Relaxed structures: Pm-3m ZrRh3(110) on F-43m AlAs(110)

1 cell of ZrRh3(110) on 1 of AlAs(110), with [001] along [1-10]; the film is strained by +2.2% and +2.2% in the plane and −1.2% along its normal. The learned potential PET-MAD placed the film on the substrate, for up to three pairs of terminations. DFT then relaxed up to 6 Å on each side of the interface, with the rest of the substrate held and the rest of the film rigid, and the same atoms of each slab alone.

The interface (9 Al, 9 As, 15 Rh and 5 Zr atoms), relaxed in r2SCAN+rVV10:
38
Lattice="4.0073 0 0 0 5.6672 0 0 0 43.2" pbc="T T F"
As 2 4.08 6.587
Al 4.004 5.238 7.266
Al 2.004 2.849 8.709
As 4.007 1.425 8.822
As 2.005 4.222 10.786
Al 0.002 5.653 10.825
As 0 1.417 12.808
Al 2.004 2.834 12.808
Al 0 0 14.812
As 2.004 4.25 14.812
As 0 1.417 16.815
Al 2.004 2.834 16.815
Al 4.005 0.016 18.843
As 2.001 4.287 18.776
Al 2.001 2.776 20.665
As 4.004 1.384 20.886
As 1.999 3.965 22.833
Al 3.994 1.033 23.406
Rh 1.99 2.43 24.523
Rh 1.99 5.504 24.491
Rh 3.993 1.158 25.885
Zr 3.993 3.978 25.883
Rh 1.989 2.593 27.229
Rh 1.989 5.38 27.218
Zr 3.993 1.151 28.621
Rh 3.993 3.991 28.587
Rh 1.989 2.573 29.951
Rh 1.989 5.405 29.953
Rh 3.993 1.156 31.322
Zr 3.993 3.989 31.323
Rh 1.99 2.572 32.687
Rh 1.99 5.404 32.687
Zr 3.991 1.157 34.04
Rh 3.993 3.988 34.047
Rh 1.99 2.57 35.471
Rh 1.989 5.4 35.47
Zr 3.995 3.987 36.58
Rh 3.994 1.148 36.657

The strained slab of Pm-3m ZrRh3(110) alone (15 Rh and 5 Zr atoms), relaxed in r2SCAN+rVV10:
20
Lattice="4.0073 0 0 0 5.6672 0 0 0 25.6" pbc="T T F"
Rh 1.985 2.563 6.794
Rh 1.984 5.432 6.794
Rh 3.989 1.165 7.999
Zr 3.988 3.999 7.976
Rh 1.984 2.608 9.381
Rh 1.985 5.388 9.381
Zr 3.988 1.164 10.745
Rh 3.989 3.997 10.735
Rh 1.985 2.581 12.103
Rh 1.985 5.413 12.104
Rh 3.989 1.163 13.473
Zr 3.989 3.997 13.474
Rh 1.985 2.58 14.838
Rh 1.985 5.412 14.838
Zr 3.987 1.165 16.191
Rh 3.989 3.996 16.199
Rh 1.985 2.578 17.622
Rh 1.985 5.408 17.621
Zr 3.99 3.995 18.731
Rh 3.99 1.156 18.808

The interface (9 Al, 9 As, 15 Rh and 5 Zr atoms), relaxed in r2SCAN+rVV10:
38
Lattice="4.0073 0 0 0 5.6672 0 0 0 43.2" pbc="T T F"
As 2 4.08 6.566
Al 4.004 5.238 7.245
Al 2.004 2.849 8.688
As 4.007 1.425 8.801
As 2.005 4.222 10.765
Al 0.002 5.653 10.804
As 0 1.417 12.787
Al 2.004 2.834 12.787
Al 0 0 14.791
As 2.004 4.25 14.791
As 0 1.417 16.794
Al 2.004 2.834 16.794
As 2.001 4.282 18.749
Al 4.004 0.024 18.838
Al 1.999 2.791 20.663
As 4.002 1.421 20.888
As 1.996 4.352 22.505
Al 3.998 0.203 23.112
Rh 1.993 5.594 24.583
Zr 1.992 2.665 24.688
Rh 3.996 1.309 25.835
Rh 3.996 4.151 25.861
Rh 1.992 2.713 27.26
Zr 1.992 5.555 27.316
Rh 3.996 1.282 28.626
Rh 3.996 4.119 28.619
Zr 1.992 2.7 29.989
Rh 1.992 5.534 29.989
Rh 3.996 1.282 31.36
Rh 3.996 4.118 31.358
Rh 1.992 2.701 32.717
Zr 1.992 5.537 32.72
Rh 3.995 1.302 34.077
Rh 3.996 4.102 34.078
Rh 1.993 5.537 35.447
Zr 1.992 2.704 35.49
Rh 3.998 1.249 36.67
Rh 3.996 4.151 36.67

The strained slab of Pm-3m ZrRh3(110) alone (15 Rh and 5 Zr atoms), relaxed in r2SCAN+rVV10:
20
Lattice="4.0073 0 0 0 5.6672 0 0 0 25.6" pbc="T T F"
Rh 1.987 5.549 6.796
Zr 1.987 2.713 6.862
Rh 3.99 1.287 7.967
Rh 3.99 4.137 7.966
Rh 1.987 2.711 9.392
Zr 1.987 5.545 9.434
Rh 3.99 1.304 10.766
Rh 3.99 4.121 10.766
Zr 1.987 2.713 12.127
Rh 1.987 5.547 12.127
Rh 3.99 1.296 13.498
Rh 3.99 4.131 13.497
Rh 1.987 2.715 14.856
Zr 1.986 5.55 14.859
Rh 3.99 1.316 16.215
Rh 3.991 4.115 16.216
Zr 1.987 2.718 17.629
Rh 1.988 5.55 17.585
Rh 3.993 1.263 18.809
Rh 3.991 4.164 18.809
